Relaxed surfaces of TaLi7O6 (P1)

Miller indices refer to the conventional cell with roughly a = 5.9 Å, b = 5.9 Å, c = 5.9 Å, alpha = 54.0°, beta = 54.0°, gamma = 54.0°. A slab's termination, or an adsorbate's site, needn't be the most stable one. Unless it was free, the lattice is the bulk crystal's, which may come from another functional.

A (111) slab (21 Li, 18 O and 3 Ta atoms), relaxed in r2SCAN with the first 14 atoms held:
42
Lattice="5.3057 0 0 2.6339 4.6943 0 0 0 28.7052" pbc="T T F"
Li 1.487 1.835 12.487
Li 3.762 2.989 12.486
Li 6.421 4.611 12.462
O 4.582 4.666 13.101
O 4.871 1.501 13.213
O 2.161 3.322 13.36
Ta 0.41 0.098 14.422
Li 5.622 3.117 14.355
Li 3.247 1.671 14.62
O 1.375 1.416 15.536
O 4.101 0.055 15.568
O 3.857 3.361 15.551
Li 2.022 3.055 16.172
Li 5.038 4.647 16.244
Li 6.484 4.632 7.525
Li 0.958 1.653 7.569
Li 3.889 3.367 7.572
O 2.091 0.246 8.124
O 4.487 1.626 8.081
O 2.077 3.109 8.233
Ta 2.929 1.646 9.393
Li 2.847 4.634 9.461
Li 5.749 3.192 9.591
O 3.721 0.214 10.483
O 1.281 1.539 10.468
O 3.873 2.989 10.474
Li 4.545 4.605 11.216
Li 4.907 1.503 11.272
Li 4.27 0.277 17.573
Li 1.302 1.446 17.572
Li 3.898 3.086 17.554
O 2.062 3.134 18.07
O 4.986 4.647 18.214
O 4.98 1.783 18.337
Li 3.193 1.545 19.479
Ta 5.848 3.24 19.477
Li 0.776 0.128 19.631
O 1.386 1.837 20.544
O 6.846 4.598 20.481
O 4.227 3.12 20.563
Li 4.939 1.466 21.238
Li 2.521 3.16 21.262
